Relaxed structures from a DFT study of these cases:
- the reaction O-H* + MoCl5 → O-MoCl4* + HCl at a full inhibitor layer of bis(dimethylamino)dimethylsilane (bound by SiMe2(NMe2)2 + H* → SiC4H12N* + C2H7N; 1.8 per nm²), less one molecule per cell, on amorphous Al2O3 with 7.2 OH per nm²
- the reaction MoCl5 → MoCl4* + Cl* at a full inhibitor layer of bis(dimethylamino)dimethylsilane (bound by SiMe2(NMe2)2 + H* → SiC4H12N* + C2H7N; 1.8 per nm²), less one molecule per cell, on amorphous Al2O3 with 7.2 OH per nm²
- MoCl5 adsorbed on a full inhibitor layer of bis(dimethylamino)dimethylsilane (bound by SiMe2(NMe2)2 + H* → SiC4H12N* + C2H7N; 1.8 per nm²), less one molecule per cell, on amorphous Al2O3 with 7.2 OH per nm²
- the reaction O-[C4H12NSi]* + MoCl5 → O-MoCl4* + [C4H12NSi]Cl at a full inhibitor layer of bis(dimethylamino)dimethylsilane (bound by SiMe2(NMe2)2 + H* → SiC4H12N* + C2H7N; 1.8 per nm²), less one molecule per cell, on amorphous Al2O3 with 7.2 OH per nm²
- MoCl5 adsorbed on a full inhibitor layer of bis(dimethylamino)dimethylsilane (bound by SiMe2(NMe2)2 + H* → SiC4H12N* + C2H7N; 1.8 per nm²) on amorphous Al2O3 with 7.2 OH per nm²
- the reaction O-[C4H12NSi]* + MoCl5 → O-MoCl4* + [C4H12NSi]Cl at a full inhibitor layer of bis(dimethylamino)dimethylsilane (bound by SiMe2(NMe2)2 + H* → SiC4H12N* + C2H7N; 1.8 per nm²) on amorphous Al2O3 with 7.2 OH per nm²
- the reaction O-H* + MoCl5 → O-MoCl4* + HCl at a full inhibitor layer of bis(dimethylamino)dimethylsilane (bound by SiMe2(NMe2)2 + H* → SiC4H12N* + C2H7N; 1.8 per nm²) on amorphous Al2O3 with 7.2 OH per nm²
- the reaction MoCl5 → MoCl5* (between the inhibitors) at a full inhibitor layer of bis(dimethylamino)dimethylsilane (bound by SiMe2(NMe2)2 + H* → SiC4H12N* + C2H7N; 1.8 per nm²) on amorphous Al2O3 with 7.2 OH per nm²

They can include metastable forms and reference structures, such as a clean host or a free molecule. Learned potentials proposed many of the starting structures, and made any amorphous part.

A slab (Al36C8Cl5H36MoN2O61Si2, net moment 1 μB), relaxed in r2SCAN+rVV10 with the first 52 atoms held:
151
Lattice="10.3634 0 0 -0.0736 10.699 0 0 0 30" pbc="T T F"
H 0.559 4.656 6
H 9.607 0.713 6.199
H 5.632 10.403 6.731
O 0.467 5.129 6.829
O 9.748 10.666 6.761
H 9.216 6.821 7.071
O 5.081 10.394 7.52
H 5.85 3.325 7.611
H 1.074 0.032 7.696
O 8.667 6.339 7.703
O 9.895 2.857 7.856
O 7.309 9.059 7.923
O 7.394 1.112 8.008
O 5.21 2.731 8.013
O 2.407 3.369 8.13
Al 9.449 4.684 8.081
Al 1.776 5.05 8.104
O 2.843 6.349 8.106
Al 8.641 10.293 8.097
O 1.708 0.529 8.281
Al 1.059 2.227 8.485
Al 5.694 1.061 8.626
O 7.882 4.029 8.639
O 9.609 8.793 8.656
Al 8.473 2.212 8.85
Al 5.698 9.097 8.78
Al 8.071 7.672 8.858
O 3.776 9.044 9.201
Al 3.864 3.176 9.336
O 0.419 4.942 9.326
O 9.387 0.712 9.424
Al 3.141 7.388 9.432
O 4.031 1.361 9.509
O 6.329 7.542 9.528
Al 2.936 10.63 9.5
O 5.972 10.427 9.972
Al 6.879 4.149 10.114
O 0.801 2.328 10.245
O 5.134 4.168 10.174
Al 10.305 8.272 10.16
O 1.593 7.613 10.329
O 9.011 7.104 10.36
O 7.605 2.534 10.503
O 2.728 4.054 10.619
Al 0.226 0.58 10.739
O 4.096 6.629 10.674
Al 0.954 4.024 10.781
O 1.936 10.629 10.955
O 7.274 5.504 11.122
Al 5.875 6.843 11.183
O 9.971 9.604 11.252
Al 4.009 4.947 11.604
Al 5.88 10.119 11.642
Al 8.891 5.934 11.701
O 10.054 4.547 11.95
Al 8.011 1.812 12.087
Al 1.992 7.264 12.084
O 9.74 1.325 12.213
O 6.366 8.453 12.204
O 4.385 10.536 12.507
O 6.885 0.547 12.58
O 2.474 5.643 12.568
O 5.237 5.968 12.616
O 0.274 7.418 12.664
Al 2.55 10.395 12.689
O 4.51 3.564 12.764
Al 10.099 9.119 12.894
O 2.726 8.536 13.069
O 7.624 3.115 13.177
O 2.312 1.422 13.334
O 8.615 5.922 13.509
O 0.872 10.229 13.536
Al 0.396 1.209 13.711
Al 3.495 2.588 13.832
Al 6.008 3.34 13.773
Al 9.678 4.362 13.806
Al 7.068 8.524 13.887
O 8.818 8.603 13.943
Al 5.355 0.236 14.046
O 0.314 2.922 14.315
Al 2.272 5.35 14.317
Al 5.131 6.154 14.317
O 5.075 1.915 14.499
O 0.55 5.513 14.539
Al 9.962 7.043 14.46
H 1.247 3.249 14.648
O 2.639 3.738 14.813
O 6.491 7.154 14.808
O 6.637 10.017 14.81
O 9.407 0.939 14.945
O 6.046 4.723 14.9
O 3.493 6.569 14.856
Al 2.84 8.327 14.942
O 3.911 9.958 14.917
Al 7.641 5.625 15.087
O 0.971 8.061 15.201
O 8.647 4.126 15.331
Al 8.058 10.67 15.694
Al 9.149 2.514 15.883
O 8.852 6.732 15.943
H 3.943 10.035 15.886
H 0.764 8.35 16.115
H 8.544 7.585 16.322
O 7.654 1.536 16.531
O 3.08 8.493 16.7
O 8.503 9.379 16.761
H 4.601 1.199 17.008
H 1.058 5.945 17.193
H 9.383 9.365 17.155
O 10.177 2.62 17.266
H 0.345 3.414 17.349
H 4.53 3.431 17.38
H 5.31 5.013 17.395
H 2.753 5.511 17.477
H 5.37 10.462 17.638
H 1.729 10.605 17.562
C 5.224 0.82 17.823
C 1.908 6.086 17.868
Si 6.811 1.775 17.971
C 5.192 4.077 17.957
Si 2.385 7.888 18.024
H 0.181 0.084 18.241
N 6.479 3.458 18.183
H 7.587 5.249 18.195
N 0.854 8.792 18.187
C 1.051 10.236 18.334
H 4.642 0.872 18.747
C 7.433 4.351 18.81
H 1.653 5.657 18.841
H 8.4 3.865 18.933
H 4.7 4.334 18.907
H 10.092 7.225 19.031
H 8.019 0.063 19.21
H 8.909 1.587 19.245
C -0.054 8.277 19.216
H 9.364 8.826 19.202
C 7.913 1.146 19.321
H 1.473 10.496 19.319
H 4.375 7.547 19.412
Cl 1.961 2.617 19.484
C 3.479 8.169 19.497
H 3.8 9.21 19.565
H 7.071 4.685 19.792
H 0.368 8.38 20.226
H 7.511 1.344 20.315
H 2.99 7.905 20.438
Cl 3.356 4.964 21.237
Cl 5.185 2.355 21.524
Mo 2.959 2.682 21.478
Cl 2.643 0.388 21.716
Cl 1.836 3.047 23.374

A slab (Al36C8Cl5H36MoN2O61Si2, net moment 1 μB), relaxed in r2SCAN+rVV10 with the first 52 atoms held:
151
Lattice="10.3634 0 0 -0.0736 10.699 0 0 0 30" pbc="T T F"
H 0.559 4.656 6
H 9.607 0.713 6.199
H 5.632 10.403 6.731
O 0.467 5.129 6.829
O 9.748 10.666 6.761
H 9.216 6.821 7.071
O 5.081 10.394 7.52
H 5.85 3.325 7.611
H 1.074 0.032 7.696
O 8.667 6.339 7.703
O 9.895 2.857 7.856
O 7.309 9.059 7.923
O 7.394 1.112 8.008
O 5.21 2.731 8.013
O 2.407 3.369 8.13
Al 9.449 4.684 8.081
Al 1.776 5.05 8.104
O 2.843 6.349 8.106
Al 8.641 10.293 8.097
O 1.708 0.529 8.281
Al 1.059 2.227 8.485
Al 5.694 1.061 8.626
O 7.882 4.029 8.639
O 9.609 8.793 8.656
Al 8.473 2.212 8.85
Al 5.698 9.097 8.78
Al 8.071 7.672 8.858
O 3.776 9.044 9.201
Al 3.864 3.176 9.336
O 0.419 4.942 9.326
O 9.387 0.712 9.424
Al 3.141 7.388 9.432
O 4.031 1.361 9.509
O 6.329 7.542 9.528
Al 2.936 10.63 9.5
O 5.972 10.427 9.972
Al 6.879 4.149 10.114
O 0.801 2.328 10.245
O 5.134 4.168 10.174
Al 10.305 8.272 10.16
O 1.593 7.613 10.329
O 9.011 7.104 10.36
O 7.605 2.534 10.503
O 2.728 4.054 10.619
Al 0.226 0.58 10.739
O 4.096 6.629 10.674
Al 0.954 4.024 10.781
O 1.936 10.629 10.955
O 7.274 5.504 11.122
Al 5.875 6.843 11.183
O 9.971 9.604 11.252
Al 4.009 4.947 11.604
Al 5.882 10.119 11.642
Al 8.893 5.933 11.702
O 10.055 4.544 11.952
Al 8.011 1.813 12.087
Al 1.99 7.262 12.085
O 9.741 1.328 12.212
O 6.366 8.452 12.2
O 4.385 10.535 12.502
O 6.885 0.548 12.579
O 2.475 5.642 12.571
O 5.236 5.968 12.617
O 0.271 7.415 12.662
Al 2.55 10.395 12.69
O 4.509 3.564 12.76
Al 10.099 9.117 12.895
O 2.723 8.535 13.068
O 7.625 3.118 13.175
O 2.309 1.425 13.33
O 8.613 5.918 13.511
O 0.872 10.229 13.535
Al 0.397 1.209 13.71
Al 3.493 2.59 13.828
Al 6.007 3.341 13.768
Al 9.676 4.358 13.809
Al 7.064 8.519 13.884
O 8.814 8.603 13.941
Al 5.351 0.237 14.041
O 0.314 2.919 14.332
Al 2.271 5.352 14.32
Al 5.127 6.154 14.319
O 5.074 1.917 14.495
O 0.548 5.51 14.54
Al 9.958 7.04 14.462
H 1.247 3.249 14.658
O 2.643 3.739 14.815
O 6.488 7.152 14.808
O 6.629 10.012 14.803
O 9.402 0.936 14.936
O 6.041 4.721 14.9
O 3.489 6.575 14.862
Al 2.829 8.333 14.943
O 3.894 9.973 14.906
Al 7.638 5.621 15.086
O 0.962 8.061 15.201
O 8.643 4.12 15.333
Al 8.061 10.656 15.678
Al 9.15 2.508 15.887
O 8.846 6.727 15.943
H 3.905 10.065 15.874
H 0.751 8.354 16.116
H 8.536 7.582 16.319
O 7.648 1.519 16.519
O 3.064 8.524 16.7
O 8.496 9.367 16.747
H 4.551 1.295 16.98
H 1.131 5.936 17.137
H 9.382 9.333 17.131
H 4.722 3.594 17.185
O 10.128 2.569 17.302
H 0.359 3.31 17.434
H 2.813 5.541 17.544
H 5.302 10.508 17.515
H 5.483 5.139 17.597
H 1.695 10.619 17.643
C 5.18 0.86 17.76
Si 6.804 1.739 17.948
C 5.311 4.112 17.941
C 1.933 6.108 17.863
Si 2.352 7.921 18.017
N 0.795 8.78 18.146
H 0.11 0.075 18.216
N 6.562 3.447 18.189
H 7.763 5.163 18.384
C 0.971 10.225 18.359
H 4.622 0.869 18.697
H 1.615 5.698 18.824
H 4.707 4.195 18.868
C 7.516 4.246 18.937
H 10.019 7.177 18.909
H 8.44 3.695 19.102
Cl 2.428 2.565 19.236
C 10.246 8.216 19.151
H 9.306 8.774 19.167
H 7.749 10.649 19.245
C 7.796 1.039 19.339
H 8.824 1.404 19.321
H 4.341 7.698 19.447
H 1.323 10.456 19.375
C 3.404 8.258 19.512
H 3.656 9.318 19.584
H 7.099 4.547 19.908
H 0.305 8.257 20.165
H 7.363 1.285 20.312
H 2.915 7.956 20.441
Cl 3.672 4.94 21.057
Mo 1.941 3.379 21.255
Cl 0.46 5.064 21.443
Cl 0.219 1.844 21.521
Cl 2.927 2.578 23.101

A slab (Al36C8Cl5H36MoN2O61Si2, net moment 1 μB), relaxed in r2SCAN+rVV10 with the first 52 atoms held:
151
Lattice="10.3634 0 0 -0.0736 10.699 0 0 0 30" pbc="T T F"
H 0.559 4.656 6
H 9.607 0.713 6.199
H 5.632 10.403 6.731
O 0.467 5.129 6.829
O 9.748 10.666 6.761
H 9.216 6.821 7.071
O 5.081 10.394 7.52
H 5.85 3.325 7.611
H 1.074 0.032 7.696
O 8.667 6.339 7.703
O 9.895 2.857 7.856
O 7.309 9.059 7.923
O 7.394 1.112 8.008
O 5.21 2.731 8.013
O 2.407 3.369 8.13
Al 9.449 4.684 8.081
Al 1.776 5.05 8.104
O 2.843 6.349 8.106
Al 8.641 10.293 8.097
O 1.708 0.529 8.281
Al 1.059 2.227 8.485
Al 5.694 1.061 8.626
O 7.882 4.029 8.639
O 9.609 8.793 8.656
Al 8.473 2.212 8.85
Al 5.698 9.097 8.78
Al 8.071 7.672 8.858
O 3.776 9.044 9.201
Al 3.864 3.176 9.336
O 0.419 4.942 9.326
O 9.387 0.712 9.424
Al 3.141 7.388 9.432
O 4.031 1.361 9.509
O 6.329 7.542 9.528
Al 2.936 10.63 9.5
O 5.972 10.427 9.972
Al 6.879 4.149 10.114
O 0.801 2.328 10.245
O 5.134 4.168 10.174
Al 10.305 8.272 10.16
O 1.593 7.613 10.329
O 9.011 7.104 10.36
O 7.605 2.534 10.503
O 2.728 4.054 10.619
Al 0.226 0.58 10.739
O 4.096 6.629 10.674
Al 0.954 4.024 10.781
O 1.936 10.629 10.955
O 7.274 5.504 11.122
Al 5.875 6.843 11.183
O 9.971 9.604 11.252
Al 4.009 4.947 11.604
Al 5.881 10.12 11.642
Al 8.893 5.932 11.701
O 10.055 4.544 11.953
Al 8.012 1.813 12.086
Al 1.991 7.263 12.085
O 9.742 1.328 12.213
O 6.365 8.452 12.201
O 4.385 10.537 12.502
O 6.886 0.549 12.578
O 2.475 5.643 12.57
O 5.236 5.968 12.615
O 0.273 7.417 12.666
Al 2.549 10.396 12.691
O 4.509 3.563 12.758
Al 10.099 9.118 12.895
O 2.724 8.536 13.069
O 7.628 3.117 13.176
O 2.309 1.425 13.331
O 8.615 5.918 13.51
O 0.871 10.229 13.538
Al 0.395 1.21 13.713
Al 3.493 2.59 13.83
Al 6.007 3.34 13.765
Al 9.676 4.358 13.811
Al 7.065 8.521 13.883
O 8.815 8.602 13.941
Al 5.349 0.238 14.043
O 0.313 2.919 14.334
Al 2.271 5.351 14.319
Al 5.127 6.154 14.316
O 5.075 1.917 14.495
O 0.548 5.51 14.542
Al 9.964 7.042 14.465
H 1.245 3.248 14.662
O 2.644 3.74 14.815
O 6.489 7.152 14.806
O 6.628 10.013 14.802
O 9.399 0.939 14.941
O 6.044 4.721 14.892
O 3.491 6.572 14.859
Al 2.833 8.332 14.943
O 3.892 9.976 14.907
Al 7.639 5.625 15.081
O 0.97 8.058 15.21
O 8.64 4.122 15.338
Al 8.056 10.659 15.682
Al 9.141 2.508 15.893
O 8.846 6.727 15.943
H 3.912 10.063 15.875
H 0.764 8.334 16.134
H 8.536 7.582 16.318
O 7.648 1.517 16.536
O 3.09 8.513 16.698
O 8.496 9.365 16.744
H 4.628 1.264 17.011
H 9.388 9.329 17.114
H 1.21 5.898 17.156
O 10.112 2.567 17.311
H 4.812 3.606 17.302
H 5.783 5.081 17.444
H 0.244 3.359 17.523
H 5.383 10.463 17.493
H 2.891 5.537 17.578
H 1.716 10.588 17.654
C 5.243 0.8 17.785
C 2.001 6.091 17.89
Si 6.857 1.686 18.01
C 5.476 4.163 17.962
Si 2.384 7.913 18.019
N 0.813 8.743 18.129
H 0.124 0.038 18.207
N 6.632 3.386 18.337
H 8.019 4.963 18.411
C 0.983 10.187 18.358
H 4.673 0.771 18.713
H 1.672 5.681 18.848
Cl 2.451 2.574 18.872
H 4.916 4.473 18.855
H 10.068 7.118 18.893
C 7.621 4.166 19.055
C 10.264 8.165 19.127
H 9.308 8.695 19.123
H 7.878 10.562 19.184
C 7.903 0.944 19.34
H 8.921 1.335 19.31
H 8.457 3.548 19.374
H 1.328 10.405 19.379
H 4.352 7.712 19.489
C 3.426 8.294 19.512
H 3.704 9.349 19.537
H 7.163 4.639 19.933
H 0.306 8.226 20.147
H 7.481 1.128 20.329
H 2.914 8.055 20.446
Cl 4.98 2.494 20.984
Mo 2.758 3.214 20.982
Cl 0.568 4.021 21.087
Cl 3.501 5.29 21.438
Cl 2.31 1.793 22.652

A slab (Al36C8H36N2O61Si2), relaxed in r2SCAN+rVV10 with the first 52 atoms held:
145
Lattice="10.3634 0 0 -0.0736 10.699 0 0 0 27.5" pbc="T T F"
H 0.559 4.656 6
H 9.607 0.713 6.199
H 5.632 10.403 6.731
O 0.467 5.129 6.829
O 9.748 10.666 6.761
H 9.216 6.821 7.071
O 5.081 10.394 7.52
H 5.85 3.325 7.611
H 1.074 0.032 7.696
O 8.667 6.339 7.703
O 9.895 2.857 7.856
O 7.309 9.059 7.923
O 7.394 1.112 8.008
O 5.21 2.731 8.013
O 2.407 3.369 8.13
Al 9.449 4.684 8.081
Al 1.776 5.05 8.104
O 2.843 6.349 8.106
Al 8.641 10.293 8.097
O 1.708 0.529 8.281
Al 1.059 2.227 8.485
Al 5.694 1.061 8.626
O 7.882 4.029 8.639
O 9.609 8.793 8.656
Al 8.473 2.212 8.85
Al 5.698 9.097 8.78
Al 8.071 7.672 8.858
O 3.776 9.044 9.201
Al 3.864 3.176 9.336
O 0.419 4.942 9.326
O 9.387 0.712 9.424
Al 3.141 7.388 9.432
O 4.031 1.361 9.509
O 6.329 7.542 9.528
Al 2.936 10.63 9.5
O 5.972 10.427 9.972
Al 6.879 4.149 10.114
O 0.801 2.328 10.245
O 5.134 4.168 10.174
Al 10.305 8.272 10.16
O 1.593 7.613 10.329
O 9.011 7.104 10.36
O 7.605 2.534 10.503
O 2.728 4.054 10.619
Al 0.226 0.58 10.739
O 4.096 6.629 10.674
Al 0.954 4.024 10.781
O 1.936 10.629 10.955
O 7.274 5.504 11.122
Al 5.875 6.843 11.183
O 9.971 9.604 11.252
Al 4.009 4.947 11.604
Al 5.879 10.117 11.642
Al 8.892 5.934 11.702
O 10.056 4.546 11.952
Al 8.009 1.812 12.088
Al 1.991 7.263 12.083
O 9.738 1.325 12.213
O 6.365 8.453 12.205
O 4.383 10.534 12.506
O 6.88 0.547 12.581
O 2.476 5.643 12.569
O 5.236 5.97 12.617
O 0.273 7.415 12.659
Al 2.548 10.394 12.689
O 4.509 3.566 12.764
Al 10.1 9.117 12.894
O 2.723 8.535 13.068
O 7.623 3.114 13.179
O 2.312 1.421 13.335
O 8.616 5.918 13.511
O 0.872 10.228 13.535
Al 0.394 1.208 13.713
Al 3.495 2.588 13.83
Al 6.008 3.34 13.775
Al 9.68 4.361 13.81
Al 7.069 8.524 13.89
O 8.818 8.599 13.94
Al 5.359 0.236 14.04
O 0.317 2.921 14.322
Al 2.273 5.351 14.315
Al 5.133 6.155 14.318
O 5.073 1.913 14.496
O 0.553 5.514 14.54
Al 9.959 7.041 14.456
H 1.253 3.249 14.647
O 2.64 3.738 14.814
O 6.492 7.155 14.812
O 6.637 10.018 14.813
O 9.406 0.938 14.946
O 6.047 4.724 14.9
O 3.493 6.571 14.861
Al 2.835 8.328 14.941
O 3.913 9.951 14.917
Al 7.642 5.621 15.093
O 0.966 8.064 15.194
O 8.654 4.125 15.335
Al 8.056 10.677 15.7
Al 9.155 2.513 15.891
O 8.854 6.733 15.942
H 3.944 10.038 15.884
H 0.746 8.379 16.097
H 8.543 7.588 16.316
O 7.651 1.543 16.528
O 3.058 8.497 16.706
O 8.505 9.383 16.761
H 4.563 1.234 16.92
H 9.398 9.353 17.131
H 0.986 5.959 17.194
O 10.168 2.583 17.287
H 0.426 3.309 17.364
H 4.405 3.448 17.431
H 5.152 5.037 17.359
H 2.685 5.526 17.44
H 5.312 10.516 17.617
H 1.749 10.624 17.643
C 5.163 0.88 17.761
Si 6.747 1.844 17.92
C 5.097 4.112 17.947
C 1.848 6.095 17.854
H 7.461 5.343 17.986
Si 2.327 7.898 18.01
N 6.41 3.514 18.076
H 0.178 0.121 18.242
N 0.81 8.81 18.168
C 1.029 10.251 18.373
H 8.386 3.986 18.629
C 7.393 4.438 18.609
H 4.558 0.965 18.667
H 1.602 5.656 18.825
H 4.669 4.37 18.927
H 9.998 7.243 18.948
H 7.914 0.144 19.243
C 10.249 8.28 19.177
H 9.319 8.855 19.182
C 7.785 1.226 19.331
H 8.778 1.679 19.309
H 4.322 7.54 19.398
H 1.411 10.472 19.381
C 3.419 8.147 19.501
H 7.134 4.769 19.625
H 3.735 9.188 19.592
H 0.305 8.326 20.194
H 7.32 1.438 20.297
H 2.929 7.856 20.433

A slab (Al36C8Cl5H36MoN2O61Si2, net moment 1 μB), relaxed in r2SCAN+rVV10 with the first 52 atoms held:
151
Lattice="10.3634 0 0 -0.0736 10.699 0 0 0 30" pbc="T T F"
H 0.559 4.656 6
H 9.607 0.713 6.199
H 5.632 10.403 6.731
O 0.467 5.129 6.829
O 9.748 10.666 6.761
H 9.216 6.821 7.071
O 5.081 10.394 7.52
H 5.85 3.325 7.611
H 1.074 0.032 7.696
O 8.667 6.339 7.703
O 9.895 2.857 7.856
O 7.309 9.059 7.923
O 7.394 1.112 8.008
O 5.21 2.731 8.013
O 2.407 3.369 8.13
Al 9.449 4.684 8.081
Al 1.776 5.05 8.104
O 2.843 6.349 8.106
Al 8.641 10.293 8.097
O 1.708 0.529 8.281
Al 1.059 2.227 8.485
Al 5.694 1.061 8.626
O 7.882 4.029 8.639
O 9.609 8.793 8.656
Al 8.473 2.212 8.85
Al 5.698 9.097 8.78
Al 8.071 7.672 8.858
O 3.776 9.044 9.201
Al 3.864 3.176 9.336
O 0.419 4.942 9.326
O 9.387 0.712 9.424
Al 3.141 7.388 9.432
O 4.031 1.361 9.509
O 6.329 7.542 9.528
Al 2.936 10.63 9.5
O 5.972 10.427 9.972
Al 6.879 4.149 10.114
O 0.801 2.328 10.245
O 5.134 4.168 10.174
Al 10.305 8.272 10.16
O 1.593 7.613 10.329
O 9.011 7.104 10.36
O 7.605 2.534 10.503
O 2.728 4.054 10.619
Al 0.226 0.58 10.739
O 4.096 6.629 10.674
Al 0.954 4.024 10.781
O 1.936 10.629 10.955
O 7.274 5.504 11.122
Al 5.875 6.843 11.183
O 9.971 9.604 11.252
Al 4.009 4.947 11.604
Al 5.884 10.118 11.639
Al 8.898 5.929 11.706
O 10.075 4.552 11.972
Al 8.016 1.805 12.094
Al 1.98 7.276 12.078
O 9.743 1.324 12.215
O 6.359 8.446 12.192
O 4.383 10.524 12.502
O 6.896 0.526 12.584
O 2.472 5.654 12.564
O 5.231 5.973 12.615
O 0.263 7.428 12.657
Al 2.538 10.396 12.693
O 4.497 3.591 12.781
Al 10.1 9.144 12.903
O 2.726 8.526 13.074
O 2.284 1.457 13.244
O 7.602 3.1 13.186
O 8.62 5.926 13.515
O 0.881 10.249 13.537
Al 0.389 1.24 13.749
Al 3.505 2.532 13.759
Al 6.002 3.339 13.784
Al 9.712 4.355 13.851
Al 7.061 8.522 13.865
O 8.805 8.617 13.94
Al 5.33 0.21 14.047
Al 2.251 5.407 14.295
Al 5.123 6.168 14.311
O 0.185 2.891 14.44
Al 9.93 7.059 14.448
O 5.055 1.895 14.459
O 0.555 5.548 14.564
O 2.636 3.736 14.747
O 6.48 7.163 14.798
O 6.587 9.979 14.816
O 9.364 0.859 14.928
O 6.023 4.735 14.9
O 3.483 6.577 14.871
O 3.801 9.998 14.908
H 1.751 3.344 14.992
Al 2.8 8.346 14.956
Al 7.63 5.645 15.084
O 0.929 8.109 15.156
O 8.61 4.161 15.361
Al 9.181 2.507 15.738
Al 8.01 10.66 15.695
H 3.575 10.382 15.775
O 8.834 6.763 15.937
H 0.677 8.634 15.927
H 8.567 7.615 16.347
O 7.563 1.575 16.407
Cl 1.959 1.048 16.563
H 5.301 3.63 16.732
O 2.9 8.435 16.731
O 8.517 9.405 16.788
H 4.322 2.186 16.986
O 9.83 2.623 17.432
C 5.113 2.8 17.412
H 0.543 6.87 17.45
H 5.676 7.445 17.548
H 9.066 9.694 17.529
H 7.603 4.576 17.63
H 4.731 5.939 17.555
Cl 2.076 4.26 17.668
Si 6.645 1.856 17.774
H 5.807 10.222 17.888
H 9.02 2.685 18.117
C 4.908 6.879 18.085
Si 3.352 7.895 18.153
H 4.721 3.204 18.348
Mo 1.125 2.294 18.518
C 0.678 7.042 18.517
C 6.359 0.217 18.586
C 7.486 4.304 18.681
H 0.386 8.084 18.739
N 7.648 2.852 18.846
N 2.059 6.847 18.882
H 7.218 10.456 18.916
H 6.507 4.647 19.029
H 3.737 10.156 18.977
H 0.037 6.359 19.074
H 5.302 6.646 19.075
Cl 0.046 0.257 19.206
H 8.268 4.815 19.247
H 5.701 0.331 19.447
C 3.374 9.238 19.434
Cl 2.976 1.826 19.845
H 2.366 9.461 19.791
C 2.294 6.375 20.231
C 7.469 2.499 20.269
Cl 0.18 3.489 20.329
H 4.005 9 20.292
H 1.742 5.453 20.409
H 3.357 6.202 20.392
H 7.853 1.5 20.462
H 6.411 2.548 20.561
H 8.033 3.197 20.884
H 1.949 7.133 20.947

A slab (Al36C8Cl5H36MoN2O61Si2, net moment 1 μB), relaxed in r2SCAN+rVV10 with the first 52 atoms held:
151
Lattice="10.3634 0 0 -0.0736 10.699 0 0 0 30" pbc="T T F"
H 0.559 4.656 6
H 9.607 0.713 6.199
H 5.632 10.403 6.731
O 0.467 5.129 6.829
O 9.748 10.666 6.761
H 9.216 6.821 7.071
O 5.081 10.394 7.52
H 5.85 3.325 7.611
H 1.074 0.032 7.696
O 8.667 6.339 7.703
O 9.895 2.857 7.856
O 7.309 9.059 7.923
O 7.394 1.112 8.008
O 5.21 2.731 8.013
O 2.407 3.369 8.13
Al 9.449 4.684 8.081
Al 1.776 5.05 8.104
O 2.843 6.349 8.106
Al 8.641 10.293 8.097
O 1.708 0.529 8.281
Al 1.059 2.227 8.485
Al 5.694 1.061 8.626
O 7.882 4.029 8.639
O 9.609 8.793 8.656
Al 8.473 2.212 8.85
Al 5.698 9.097 8.78
Al 8.071 7.672 8.858
O 3.776 9.044 9.201
Al 3.864 3.176 9.336
O 0.419 4.942 9.326
O 9.387 0.712 9.424
Al 3.141 7.388 9.432
O 4.031 1.361 9.509
O 6.329 7.542 9.528
Al 2.936 10.63 9.5
O 5.972 10.427 9.972
Al 6.879 4.149 10.114
O 0.801 2.328 10.245
O 5.134 4.168 10.174
Al 10.305 8.272 10.16
O 1.593 7.613 10.329
O 9.011 7.104 10.36
O 7.605 2.534 10.503
O 2.728 4.054 10.619
Al 0.226 0.58 10.739
O 4.096 6.629 10.674
Al 0.954 4.024 10.781
O 1.936 10.629 10.955
O 7.274 5.504 11.122
Al 5.875 6.843 11.183
O 9.971 9.604 11.252
Al 4.009 4.947 11.604
Al 5.884 10.118 11.639
Al 8.899 5.929 11.706
O 10.075 4.552 11.972
Al 8.016 1.805 12.094
Al 1.981 7.276 12.078
O 9.743 1.324 12.215
O 6.36 8.446 12.191
O 4.383 10.524 12.501
O 6.895 0.527 12.584
O 2.473 5.654 12.566
O 5.231 5.973 12.616
O 0.264 7.428 12.657
Al 2.538 10.396 12.692
O 4.499 3.59 12.78
Al 10.101 9.143 12.903
O 2.726 8.526 13.073
O 2.284 1.457 13.243
O 7.604 3.1 13.187
O 8.62 5.926 13.515
O 0.882 10.25 13.537
Al 0.389 1.24 13.749
Al 3.505 2.532 13.757
Al 6.003 3.34 13.784
Al 9.712 4.355 13.852
Al 7.062 8.522 13.865
O 8.805 8.616 13.94
Al 5.331 0.21 14.047
Al 2.252 5.407 14.297
Al 5.123 6.169 14.311
O 0.185 2.891 14.441
Al 9.931 7.059 14.449
O 5.055 1.895 14.459
O 0.556 5.547 14.565
O 2.64 3.737 14.747
O 6.48 7.163 14.797
O 6.587 9.979 14.815
O 9.363 0.858 14.928
O 6.023 4.735 14.9
O 3.483 6.578 14.873
O 3.802 9.998 14.907
H 1.756 3.344 14.998
Al 2.8 8.347 14.955
Al 7.631 5.645 15.084
O 0.93 8.108 15.156
O 8.611 4.162 15.362
Al 9.18 2.506 15.737
Al 8.008 10.66 15.695
H 3.579 10.378 15.776
O 8.835 6.763 15.937
H 0.68 8.629 15.931
H 8.566 7.615 16.347
O 7.56 1.576 16.404
Cl 1.957 1.046 16.564
H 5.297 3.629 16.731
O 2.898 8.442 16.73
O 8.514 9.405 16.788
H 4.315 2.187 16.988
O 9.827 2.615 17.433
C 5.109 2.8 17.412
H 0.539 6.876 17.466
H 5.667 7.444 17.486
H 9.066 9.691 17.528
H 7.602 4.573 17.625
H 4.736 5.933 17.584
Cl 2.069 4.255 17.666
Si 6.641 1.856 17.772
H 5.809 10.219 17.888
H 9.019 2.681 18.116
C 4.921 6.895 18.071
Si 3.359 7.901 18.15
H 4.72 3.205 18.348
Mo 1.123 2.286 18.518
C 0.69 7.049 18.531
C 6.36 0.217 18.584
C 7.486 4.304 18.677
N 7.643 2.852 18.845
H 0.405 8.091 18.756
N 2.076 6.845 18.878
H 7.222 10.459 18.913
H 6.51 4.652 19.027
H 3.744 10.161 18.976
H 0.054 6.369 19.097
H 5.351 6.706 19.056
Cl 0.047 0.25 19.206
H 8.272 4.812 19.24
H 5.703 0.329 19.447
C 3.385 9.242 19.433
Cl 2.973 1.823 19.843
H 2.38 9.461 19.799
C 2.33 6.351 20.216
C 7.461 2.501 20.267
Cl 0.176 3.478 20.329
H 3.387 6.118 20.338
H 4.024 9.002 20.285
H 1.737 5.458 20.407
H 7.844 1.502 20.463
H 6.403 2.552 20.558
H 8.024 3.199 20.883
H 2.053 7.12 20.95
